Relaxed structures: amorphous SiO2/HfO2 with an oxide layer of 50% Bi and 50% Ti

Each slab has the added oxide between SiO2 below and HfO2 above. Learned potentials melted, quenched and relaxed it. DFT then relaxed only its middle, for up to 12 steps.

A slab (Bi4Hf24O110Si24Ti4), relaxed in r2SCAN:
166
Lattice="10.5 0 0 0 10.5 0 0 0 29" pbc="T T F"
O 6.88 1.986 5.129
O 9.453 3.037 5.119
O 0.9 5.006 5.223
O 8.8 5.603 5.344
O 7.811 8.13 5.364
O 8.746 0.333 5.502
O 3.539 5.602 5.521
O 6.226 5.941 5.623
Si 8.409 1.913 5.705
Si 9.922 4.499 5.739
O 1.839 7.519 5.733
O 4.389 0.881 5.782
O 4.967 3.49 5.828
Si 2.026 5.938 5.986
Si 7.684 6.596 5.966
O 2.057 10.131 6.034
Si 5.539 1.998 6.052
Si 4.941 5.082 6.139
O 10.185 8.838 6.052
Si 8.664 9.329 6.113
Si 1.22 8.806 6.476
Si 3.386 0.126 6.823
O 8.416 2.32 7.276
O 10.035 4.465 7.368
O 3.985 9.291 7.509
O 5.978 1.661 7.598
O 1.813 5.718 7.587
O 7.998 6.759 7.58
O 8.048 9.364 7.633
O 4.933 5.23 7.742
O 3.024 1.074 8.067
O 1.264 8.725 8.098
O 1.68 3.224 8.165
Si 0.859 4.606 8.282
O 5.887 7.891 8.291
Si 7.259 2.281 8.392
Si 7.469 8.053 8.432
Si 4.512 8.521 8.81
Si 2.817 2.37 8.992
O 6.723 3.701 9.006
Si 5.253 4.417 9.095
O 10.305 0.056 9.213
O 4.133 3.27 9.198
O 3.563 7.386 9.453
Si 0.875 9.364 9.527
O 7.883 1.379 9.557
O 0.317 4.76 9.791
O 5.032 9.598 9.895
O 7.846 8.314 9.991
Si 9.327 0.946 10.149
O 2.252 9.856 10.203
O 5.118 5.458 10.35
O 2.543 1.864 10.521
O 10.204 2.226 10.566
O 0.235 8.433 10.691
Si 4.01 6.571 10.798
Si 10.309 3.795 11.01
Si 2.566 0.464 11.354
Si 7.985 9.113 11.402
O 8.839 10.497 11.38
O 2.768 5.838 11.489
Si 5.007 9.341 11.478
O 8.863 4.135 11.625
O 4.609 7.765 11.77
O 4.018 0.003 12.001
O 1.007 3.929 12.142
O 0.202 6.322 12.083
O 6.528 9.455 12.069
Si 10.4 7.883 12.186
O 8.799 8.152 12.425
O 1.487 0.426 12.534
Si 1.516 5.452 12.46
Bi 8.464 3.039 13.374
O 6.424 3.525 13.499
O 0.705 8.42 13.515
O 1.865 5.74 13.986
Ti 1.409 10.191 14.281
O 8.948 4.673 14.472
Bi 6.404 7.622 14.566
O 3.16 10.181 14.555
O 4.346 7.248 14.932
O 0.729 1.105 15.074
Ti 5.866 3.549 15.182
Ti 1.12 7.091 15.164
O 5.489 1.716 15.47
Bi 1.979 2.965 15.502
O 4.036 4.054 15.483
O 6.234 5.458 15.643
O 10.083 6.545 15.601
O 5.967 9.338 15.741
Hf 4.43 0.205 15.949
O 1.336 8.764 16.124
Hf 8.381 5.374 16.203
O 7.454 3.385 16.279
Hf 4.245 5.93 16.292
O 7.583 7.403 16.422
O 2.187 6.108 16.51
O 2.897 1.464 16.744
O 1.283 3.449 17.539
Bi 6.714 1.913 17.832
O 9.484 4.755 17.811
O 4.992 7.154 17.792
Hf 6.565 8.658 17.765
O 5.067 10.34 17.881
O 0.088 0.201 18.027
O 5.283 3.558 18.083
O 10.432 7.135 18.138
Hf 1.265 5.511 18.244
Hf 1.07 8.827 18.162
Hf 1.607 1.605 18.449
O 7.809 10.158 18.395
O 2.456 10.203 18.902
O 3.146 5.011 18.961
O 2.318 7.4 18.985
O 7.505 7.681 19.178
O 8.286 2.119 19.304
Hf 9.299 0.262 19.552
O 3.111 2.127 19.606
Ti 4.392 3.68 19.608
Hf 9.304 3.801 19.646
Hf 4.17 6.92 19.625
Hf 4.233 0.232 19.687
Hf 9.143 6.914 19.706
O 0.225 1.905 20.03
O 5.064 8.814 20.047
O 10.31 8.918 20.001
O 5.522 1.801 20.08
O 8.144 5.223 20.125
O 0.341 5.251 20.079
O 5.287 5.302 20.186
O 4.224 0.091 21.759
O 9.473 0.088 21.756
O 4.223 3.588 21.76
O 9.472 3.584 21.752
O 4.223 7.088 21.759
O 9.471 7.087 21.752
O 1.503 3.59 21.947
O 1.504 0.087 21.95
O 6.753 0.093 21.954
O 6.752 3.591 21.953
O 1.502 7.088 21.951
O 6.752 7.092 21.959
Hf 0.388 1.838 22.233
Hf 5.638 1.841 22.243
Hf 0.39 5.337 22.234
Hf 5.64 5.341 22.244
Hf 0.39 8.838 22.235
Hf 5.641 8.842 22.242
Hf 2.976 0.088 23.342
Hf 8.227 0.09 23.342
Hf 2.974 3.588 23.342
Hf 8.228 3.588 23.34
Hf 2.976 7.087 23.343
Hf 8.23 7.088 23.343
O 4.273 1.838 23.719
O 9.525 1.839 23.712
O 4.274 5.339 23.718
O 9.526 5.336 23.709
O 4.274 8.838 23.715
O 9.526 8.833 23.711
O 1.831 1.841 23.758
O 7.082 1.842 23.767
O 1.831 5.338 23.764
O 7.084 5.339 23.77
O 1.831 8.839 23.765
O 7.084 8.844 23.769

A slab (Bi4Hf24O110Si24Ti4), relaxed in r2SCAN:
166
Lattice="10.5 0 0 0 10.5 0 0 0 30" pbc="T T F"
O 8.882 0.385 5.334
O 0.942 1.291 5.427
O 6.196 0.616 5.646
O 3.593 0.827 5.561
O 0.524 9.231 5.556
O 0.556 6.672 5.788
Si 10.387 0.167 5.914
O 7.774 2.646 6.127
O 2.601 3.229 6.069
Si 7.65 1.052 6.179
Si 2.325 1.642 6.17
O 9.667 4.363 6.285
O 2.803 8.039 6.293
Si 1.197 8.036 6.409
Si 4.857 0.524 6.544
O 7.023 5.058 6.55
O 5.389 7.23 6.476
Si 8.195 3.984 6.906
O 4.294 5.002 6.881
Si 0.125 5.529 6.854
Si 5.708 5.776 7.137
Si 4.173 8.086 7.153
O 4.696 9.592 7.246
Si 2.924 4.26 7.284
O 10.269 0.291 7.524
O 1.544 5.079 7.514
O 7.701 0.554 7.731
O 2.305 1.253 7.773
O 4.858 1.587 7.802
O 9.619 6.216 7.948
O 0.794 8.129 8.006
O 8.791 8.791 8.428
Si 8.999 10.402 8.434
O 8.339 3.732 8.502
O 3.883 7.493 8.647
Si 3.509 1.893 8.68
O 3.242 3.494 8.689
O 5.988 5.991 8.725
Si 9.894 7.629 8.685
Si 4.782 6.61 9.684
O 9.229 0.3 9.975
Si 8.057 3.738 10.079
O 3.545 1.35 10.189
O 10.293 7.484 10.232
O 3.756 5.514 10.275
O 6.613 3.218 10.584
O 9.199 2.774 10.661
O 8.436 5.165 10.756
O 5.36 7.426 10.967
O 7.863 8.042 11.065
Si 9.396 1.301 11.23
O 1.898 3.844 11.374
Si 9.41 7.913 11.495
Si 3.262 4.756 11.606
Si 3.66 0.811 11.707
O 0.435 1.454 11.763
O 3.027 9.863 11.883
Si 6.597 7.596 12.002
O 9.936 9.25 12.201
O 5.167 0.924 12.302
Si 1.417 2.608 12.312
O 4.365 3.824 12.275
O 8.329 1.046 12.449
Si 8.487 5.471 12.353
Bi 6.147 2.83 12.608
O 9.544 6.699 12.592
O 2.752 1.753 12.745
O 2.903 5.921 12.695
O 7.001 6.124 12.657
Bi 1.705 8.58 12.881
O 6.512 8.742 13.144
O 8.901 4.188 13.219
O 1.045 3.131 13.81
Bi 8.351 9.854 13.804
O 3.567 8.107 13.992
Si 3.36 6.52 14.141
Ti 9.57 3.077 14.68
O 4.685 5.778 14.655
O 0.96 9.428 14.707
Bi 4.697 10.367 14.738
O 4.394 2.049 14.864
Ti 2.705 2.615 14.919
O 1.989 6.401 15.02
O 9.838 1.334 15.09
O 6.732 0.062 15.249
O 8.031 3.507 15.566
O 7.087 6.147 15.783
O 2.13 1.246 16.003
O 2.69 4.04 16.047
O 10.381 4.092 15.979
Si 5.544 5.7 16.023
Hf 0.336 10.441 16.177
Ti 8.558 5.165 16.315
Ti 1.03 5.565 16.286
O 9.942 6.444 16.386
O 5.449 4.195 16.614
O 8.947 9.777 16.639
O 4.795 10.385 17.032
O 4.769 6.59 17.16
Hf 7.059 10.117 17.205
Hf 3.232 0.957 17.852
O 1.846 5.76 17.941
O 1.534 10.182 17.931
Hf 3.521 4.253 17.982
O 7.983 4.703 17.99
O 7.463 1.371 18.072
O 4.601 2.445 18.195
Hf 6.446 3.243 18.21
O 2.083 2.759 18.298
O 6.896 8.328 18.293
O 5.296 4.856 19.053
Hf 5.37 6.89 19.064
O 9.761 2.978 19.25
O 9.74 6.601 19.286
O 9.694 9.883 19.28
O 3.609 7.708 19.717
Hf 8.523 8.226 19.654
Hf 8.794 1.182 19.813
Hf 8.948 4.793 19.826
O 2.992 0.792 19.864
Hf 1.476 6.383 19.917
O 2.885 4.604 19.972
Hf 1.242 10.014 19.974
Hf 1.223 2.974 20.077
O 7.294 3.043 20.093
O 7.209 6.511 20.112
O 7.383 10.054 20.217
O 0.889 8.163 20.437
O 0.324 1.195 20.582
O 0.391 4.77 20.564
O 4.839 2.851 21.335
O 4.922 6.375 21.295
O 4.874 9.864 21.333
O 8.364 8.141 21.714
Hf 3.905 1.091 21.836
O 8.325 1.291 21.776
O 2.371 2.835 21.84
Hf 3.914 4.607 21.832
O 8.315 4.713 21.757
Hf 3.897 8.146 21.838
O 2.435 6.383 21.851
O 2.401 9.857 21.856
Hf 6.812 2.895 22.14
Hf 6.811 6.398 22.139
Hf 6.812 9.896 22.143
O 5.922 1.145 22.765
O 10.397 2.886 22.796
O 5.923 4.646 22.758
O 10.396 6.391 22.799
O 5.921 8.146 22.766
O 10.396 9.889 22.808
Hf 9.334 1.143 23.512
Hf 9.336 4.644 23.5
Hf 9.334 8.144 23.508
O 2.974 1.142 23.685
Hf 1.648 2.891 23.733
O 2.976 4.646 23.684
Hf 1.649 6.392 23.735
O 2.978 8.144 23.696
Hf 1.649 9.889 23.738
O 8.12 2.893 23.859
O 8.118 6.388 23.855
O 8.117 9.89 23.865
O 0.608 1.144 24.581
O 0.609 4.639 24.572
O 0.608 8.138 24.58

A slab (Bi4Hf24O110Si24Ti4), relaxed in r2SCAN:
166
Lattice="10.5 0 0 0 10.5 0 0 0 29" pbc="T T F"
O 8.595 2.858 5.039
O 0.786 3.398 5.215
O 10.207 0.818 5.304
O 5.875 2.416 5.361
O 2.65 5.409 5.378
O 3.262 2.797 5.514
Si 10.053 2.413 5.642
O 3.583 8.041 5.588
O 1.741 9.798 5.58
O 4.184 0.282 5.8
Si 7.246 3.088 5.941
Si 2.167 3.931 5.919
Si 4.482 1.883 6.045
O 9.866 8.601 5.998
Si 0.245 10.005 6.114
O 7.181 4.684 6.223
O 5.073 6.066 6.152
Si 3.532 6.531 6.192
O 7.477 7.368 6.189
Si 3.209 9.513 6.175
Si 6.567 6.095 6.726
Si 8.673 8.107 7.022
O 7.49 2.323 7.35
O 10.048 2.59 7.252
O 4.572 2.184 7.634
O 2.063 4.099 7.553
O 2.935 6.519 7.712
O 0.291 10.341 7.704
O 3.147 9.309 7.777
O 8.343 9.506 7.816
Si 8.811 2.454 8.272
O 6.499 6.269 8.347
O 8.938 7.068 8.291
Si 2.335 5.307 8.624
Si 9.527 10.202 8.714
Si 4.988 1.372 9.052
O 5.972 0.036 9.157
O 9.007 1.153 9.183
O 8.786 3.746 9.232
Si 7.643 6.882 9.302
Si 3.218 9.6 9.338
O 1 5.763 9.416
O 3.573 0.689 9.578
O 3.439 4.9 9.722
O 7.103 8.264 9.915
O 4.41 8.641 9.904
O 9.84 9.374 10.028
O 5.789 2.344 10.097
O 1.923 9.083 10.118
Si 5.898 9.271 10.212
O 7.936 5.88 10.503
Si 8.62 4.435 10.683
Si 0.675 5.898 11.011
Si 0.556 8.957 10.986
Si 3.506 5.131 11.332
O 10.043 4.791 11.389
O 0.257 7.415 11.382
Si 6.714 2.17 11.462
O 7.698 3.475 11.598
O 7.587 0.844 11.747
O 2.029 5.625 11.839
O 4.585 6.227 11.786
O 5.743 9.392 11.847
O 3.727 3.675 11.947
O 0.708 9.935 12.238
Bi 4.088 8.091 12.612
O 5.664 2.171 12.716
O 3.146 1.232 12.773
Si 4.098 2.533 12.988
Ti 1.4 0.837 13.224
O 0.452 2.345 13.247
Bi 6.996 10.456 13.657
O 7.891 8.572 14.143
O 5.316 7.673 14.2
O 4.008 3.066 14.503
O 8.823 0.945 14.655
Bi 9.549 2.938 14.666
O 1.272 0.248 14.902
O 3.106 8.523 15.13
O 3.913 0.643 15.601
Si 7.664 8.293 15.732
O 2.021 5.431 15.802
Si 4.254 2.187 15.89
Ti 4.663 7.869 15.88
Hf 10.082 0.104 16.173
O 6.228 9.037 16.246
O 0.046 2.182 16.343
Ti 2.71 9.897 16.29
O 5.751 2.495 16.368
O 4.702 6.092 16.434
O 7.525 6.794 16.351
O 8.747 9.21 16.475
Ti 3.314 4.762 16.701
O 3.104 2.881 16.836
O 0.993 9.207 16.777
O 3.903 9.028 17.473
Bi 0.699 6.161 17.631
Hf 6.431 5.825 17.792
O 7.588 4.1 17.928
O 2.089 0.57 18.124
O 7.364 0.799 18.102
O 10.071 0.552 18.231
O 4.857 0.886 18.318
O 10.342 4.144 18.287
O 5.031 4.326 18.298
Hf 6.017 9.699 18.299
Hf 0.801 2.334 18.388
Hf 6.231 2.521 18.401
O 2.474 4.986 18.351
O 9.937 7.873 18.416
O 5.617 7.592 18.528
O 2.016 7.493 18.798
Hf 0.93 9.304 18.857
O 7.568 6.032 19.503
O 7.567 9.349 19.636
Hf 8.641 0.707 19.741
Hf 3.459 0.797 19.742
O 2.338 2.591 19.712
Hf 8.831 4.258 19.656
Hf 3.796 7.88 19.682
Hf 3.676 4.193 19.811
Hf 8.705 7.654 19.883
O 7.631 2.528 19.957
O 10.134 2.354 20.109
O 4.875 2.545 20.221
O 2.443 9.551 20.151
O 4.917 9.596 20.159
O 4.409 6.036 20.303
O 9.993 5.955 20.302
O 10.04 9.564 20.335
O 3.642 0.765 21.905
O 8.892 0.771 21.899
O 3.638 4.269 21.903
O 8.887 4.271 21.9
O 3.64 7.769 21.906
O 8.89 7.763 21.903
O 0.917 0.764 22.101
O 6.169 0.765 22.092
O 0.915 4.266 22.105
O 6.165 4.266 22.093
O 0.917 7.759 22.104
O 6.167 7.766 22.094
Hf 5.051 2.515 22.384
Hf 10.303 2.515 22.387
Hf 5.051 6.015 22.383
Hf 10.301 6.012 22.393
Hf 5.051 9.516 22.387
Hf 10.304 9.513 22.386
Hf 2.389 0.763 23.491
Hf 7.639 0.765 23.482
Hf 2.389 4.263 23.491
Hf 7.635 4.265 23.484
Hf 2.389 7.762 23.493
Hf 7.636 7.764 23.485
O 1.24 2.514 23.917
O 3.682 2.514 23.857
O 6.488 2.515 23.91
O 8.93 2.517 23.855
O 1.242 6.012 23.923
O 3.685 6.015 23.859
O 6.489 6.016 23.908
O 8.93 6.014 23.864
O 1.24 9.511 23.916
O 3.682 9.518 23.862
O 6.49 9.516 23.911
O 8.93 9.518 23.853

A slab (Bi4Hf24O110Si24Ti4), relaxed in r2SCAN:
166
Lattice="10.5 0 0 0 10.5 0 0 0 29" pbc="T T F"
O 2.804 2.815 5.135
O 8.186 3.61 5.116
O 4.209 0.537 5.346
O 5.684 2.677 5.282
O 9.304 6.249 5.372
O 7.726 0.898 5.5
O 0.268 4.088 5.456
O 0.856 7.983 5.557
Si 4.201 2.12 5.708
Si 7.235 2.443 5.79
Si 9.264 4.665 5.789
O 8.827 8.846 5.799
O 6.186 9.282 5.778
O 3.549 8.567 5.865
Si 1.425 3.113 6.026
Si 9.853 7.605 6.109
Si 4.667 9.713 6.166
Si 7.643 9.903 6.191
O 0.707 1.694 6.42
Si 2.077 8.446 6.541
O 1.689 9.894 7.146
O 4.124 2.274 7.314
O 8.797 4.752 7.344
O 7.365 2.613 7.413
O 1.978 3.761 7.412
Si 0.971 0.713 7.703
O 10.065 7.369 7.735
O 2.145 7.383 7.774
O 4.688 10.034 7.755
O 7.71 10.076 7.802
Si 2.926 2.761 8.28
Si 7.881 3.848 8.331
O 10.11 0.345 8.466
O 1.993 1.491 8.71
Si 0.854 7.152 8.738
O 6.579 4.624 8.936
Si 8.642 10.465 9.069
Si 4.817 9.95 9.342
O 3.685 3.594 9.382
O 0.811 5.671 9.483
O 8.828 3.495 9.577
O 4.401 0.864 10.017
O 7.88 1.088 9.983
O 6.38 7.01 10.039
O 0.99 8.136 10.023
O 4.119 8.597 9.986
O 6.259 9.546 10.047
O 9.098 9.389 10.19
Si 6.323 5.443 10.318
Si 5.563 8.214 10.745
Si 3.775 4.012 10.912
Si 0.964 5.156 11.028
O 4.84 5.232 10.982
Si 8.675 3.881 11.141
O 2.243 4.229 11.338
O 7.53 5.019 11.326
Si 7.599 1.16 11.595
Si 4.549 1.278 11.59
O 10.144 4.395 11.58
Si 1.069 7.931 11.647
Si 9.701 9.808 11.646
O 0.582 0.232 11.679
O 4.419 2.861 11.803
O 8.217 2.606 12.008
O 1.274 6.395 12.011
O 6.066 0.962 12.084
O 5.493 8.119 12.327
O 10.152 8.406 12.302
O 2.247 8.814 12.298
O 8.489 0.065 12.409
O 3.316 0.618 12.366
Si 1.898 10.386 12.644
Bi 4.618 7.254 14.072
O 1.483 0.106 14.164
O 9.532 6.147 14.437
O 7.465 3.901 14.479
Bi 10.45 3.471 14.601
O 1.959 3.081 14.716
O 6.543 6.894 14.794
Ti 7.874 5.639 14.943
O 1.933 7.606 15.11
O 4.741 9.067 15.177
Ti 0.4 6.885 15.671
Bi 6.775 9.692 15.738
Bi 2.464 9.756 15.85
O 9.434 2.039 15.933
O 9.954 8.32 16.148
O 6.399 1.221 16.25
Hf 7.6 2.938 16.223
O 0.337 4.858 16.205
O 3.601 1.477 16.255
Ti 2.774 3.129 16.315
O 3.883 4.603 16.315
O 8.12 4.973 16.619
O 1.27 2.723 17.579
O 6.184 3.298 17.7
O 0.762 6.782 17.714
O 0.958 10.209 17.738
O 6.225 9.555 17.755
Hf 4.837 1.385 17.923
O 8.838 10.253 17.939
Hf 9.87 5.074 18.049
O 5.94 6.775 17.991
Hf 10.13 1.387 18.131
O 8.866 3.099 18.088
O 3.531 6.859 18.051
O 3.788 9.985 18.091
Hf 4.702 5.047 18.157
O 8.812 6.801 18.18
Hf 10.028 8.497 18.202
O 3.75 3.096 18.259
Ti 4.844 8.3 18.589
O 6.253 1.341 19.412
O 0.941 4.818 19.372
Hf 2.074 6.654 19.421
Hf 2.143 3.079 19.486
Hf 7.36 3.174 19.508
Hf 7.314 6.631 19.521
Hf 7.447 10.15 19.48
Hf 2.216 10.17 19.482
O 0.99 8.44 19.645
O 0.923 1.39 19.712
O 6.181 4.873 19.677
O 3.481 1.324 19.905
O 8.746 1.369 19.925
O 8.692 4.903 19.904
O 3.436 4.985 19.872
O 6.126 8.403 19.918
O 8.717 8.513 19.927
O 3.486 8.396 19.988
O 2.312 3.15 21.595
O 7.563 3.158 21.598
O 2.317 6.655 21.594
O 7.565 6.654 21.6
O 2.316 10.161 21.599
O 7.567 10.154 21.599
O 4.841 3.153 21.792
O 10.091 3.155 21.794
O 4.843 6.656 21.796
O 10.093 6.653 21.788
O 4.845 10.155 21.79
O 10.093 10.154 21.796
Hf 3.726 1.403 22.082
Hf 8.979 1.404 22.082
Hf 3.73 4.904 22.078
Hf 8.977 4.904 22.083
Hf 3.731 8.406 22.08
Hf 8.979 8.403 22.083
Hf 1.064 3.153 23.182
Hf 6.312 3.153 23.182
Hf 1.065 6.652 23.177
Hf 6.316 6.653 23.186
Hf 1.065 10.154 23.184
Hf 6.314 10.154 23.182
O 2.359 4.903 23.548
O 2.359 8.406 23.55
O 2.358 1.406 23.558
O 5.165 1.403 23.609
O 7.606 1.407 23.553
O 10.416 1.405 23.61
O 5.167 4.904 23.607
O 7.608 4.906 23.558
O 10.418 4.907 23.608
O 5.168 8.408 23.61
O 7.609 8.404 23.556
O 10.418 8.401 23.609

A slab (Bi4Hf24O110Si24Ti4), relaxed in r2SCAN:
166
Lattice="10.5 0 0 0 10.5 0 0 0 29" pbc="T T F"
O 7.322 1.73 5.116
O 6.641 9.567 5.196
O 9.236 10.458 5.225
O 0.609 8.67 5.341
O 7.77 4.581 5.434
O 7.495 7.1 5.382
O 1.306 0.767 5.585
O 10.034 6.24 5.647
Si 7.697 0.242 5.668
O 2.22 6.694 5.841
O 4.83 7.526 5.784
Si 6.352 8.117 5.928
Si 0.179 10.134 5.879
Si 7.357 3.101 6.022
Si 8.454 5.959 6.024
O 3.028 2.708 6.055
O 4.219 4.967 6.144
Si 0.727 7.261 6.142
Si 3.73 6.478 6.408
O 5.844 3.1 6.64
Si 1.938 1.7 6.757
Si 4.263 3.494 6.811
O 8.655 2.882 6.951
O 7.672 0.173 7.302
O 6.643 8.289 7.511
O 0.143 10.117 7.51
O 0.671 2.4 7.557
O 8.443 6.073 7.657
O 0.541 7.594 7.742
O 2.887 0.908 7.843
O 3.634 6.554 8.006
Si 9.725 2.888 8.139
Si 7.491 9.409 8.311
O 3.903 3.24 8.403
Si 0.024 8.908 8.59
O 10.012 4.357 8.773
O 8.92 8.881 8.827
Si 3.774 1.725 8.954
O 5.296 1.181 9.109
Si 8.815 5.422 9.051
O 9.238 1.924 9.341
O 7.481 4.678 9.647
Si 3.564 6.713 9.607
O 6.634 9.565 9.676
O 3.245 8.279 10.004
O 0.757 9.062 10.002
O 9.25 6.604 10.08
Si 6.058 0.425 10.32
O 2.348 5.818 10.258
O 4.993 6.383 10.312
O 3.107 1.663 10.415
O 7.321 1.179 10.942
Si 8.801 1.847 10.898
Si 2.022 8.751 10.975
Si 7.279 4.289 11.227
O 4.959 0.029 11.439
O 8.544 3.32 11.55
Si 3.499 0.762 11.714
O 9.942 1.103 11.749
Si 9.302 6.524 11.701
O 5.869 3.937 11.812
Si 1.71 5.931 11.779
Bi 6.018 7.358 11.805
O 2.418 10.058 11.821
O 0.104 5.599 11.977
O 7.795 5.737 11.981
O 1.751 7.559 12.043
O 9.092 7.798 12.632
O 2.501 4.98 12.781
O 3.563 1.647 13.022
O 4.98 6.431 13.325
Bi 4.226 4.036 13.491
Ti 10.077 1.133 13.589
O 8.356 1.505 13.913
O 0.424 2.587 14.236
O 10.361 9.882 14.245
O 5.817 1.089 14.401
Ti 8.836 8.348 14.528
O 7.496 9.566 14.466
Bi 8.475 4.952 14.673
O 7.392 6.845 14.828
Si 7.306 0.681 14.877
Ti 4.01 1.024 15.002
O 9.965 6.418 14.982
O 2.548 10.294 15.191
O 3.2 2.646 15.281
Bi 5.279 7.021 15.398
O 4.539 5.14 15.816
O 1.488 7.778 15.758
Ti 1.005 9.65 15.832
O 1.4 4.928 15.91
Hf 1.327 2.907 16.017
Si 0.721 6.386 16.074
O 9.414 8.646 16.199
O 7.856 0.998 16.357
O 0.377 1.04 16.451
O 4.676 0.7 16.613
O 8.254 4.638 16.634
O 0.146 6.38 17.678
Hf 9.266 1.197 17.804
O 2.69 2.942 17.767
O 0.084 3.246 17.789
O 0.781 9.439 17.818
O 5.275 3.184 17.929
O 2.832 6.61 17.949
O 5.362 6.584 17.866
Hf 4.009 4.811 17.954
Hf 9.445 8.409 18.224
Hf 4.092 1.449 18.343
Hf 9.113 4.721 18.391
O 3.353 9.986 18.357
O 8.212 6.86 18.538
Hf 3.976 8.148 18.596
O 8.562 10.054 18.616
O 8.234 2.687 18.654
Hf 1.346 3 19.454
Hf 6.5 3.097 19.527
O 2.542 4.715 19.514
Hf 1.42 6.454 19.491
Hf 6.543 6.465 19.541
Hf 1.599 10.066 19.57
O 0.084 1.2 19.7
O 2.579 1.377 19.772
O 5.183 4.848 19.84
O 7.694 4.78 19.804
O 5.371 1.424 19.884
O 0.036 4.802 19.945
O 0.02 8.147 19.945
O 5.372 8.124 19.967
O 2.558 8.158 19.957
O 1.195 3.003 21.622
O 6.443 3.007 21.616
O 1.196 6.508 21.621
O 6.444 6.504 21.614
O 1.196 10.005 21.626
O 6.445 10.005 21.615
O 3.914 3.005 21.807
O 9.169 3.007 21.815
O 3.918 6.506 21.815
O 9.167 6.509 21.81
O 3.917 10.008 21.808
O 9.17 10.005 21.816
Hf 5.034 1.257 22.095
Hf 10.285 1.256 22.107
Hf 5.031 4.755 22.097
Hf 10.281 4.759 22.101
Hf 5.034 8.257 22.095
Hf 10.286 8.256 22.106
Hf 2.447 3.004 23.205
Hf 7.695 3.005 23.202
Hf 2.447 6.505 23.206
Hf 7.695 6.505 23.2
Hf 2.452 10.005 23.207
Hf 7.698 10.004 23.201
O 1.153 1.257 23.583
O 3.597 1.256 23.624
O 6.402 1.258 23.569
O 8.842 1.255 23.628
O 1.15 4.76 23.573
O 3.592 4.752 23.626
O 6.397 4.756 23.572
O 8.84 4.758 23.625
O 1.156 8.255 23.581
O 3.598 8.259 23.625
O 6.402 8.257 23.57
O 8.844 8.254 23.628
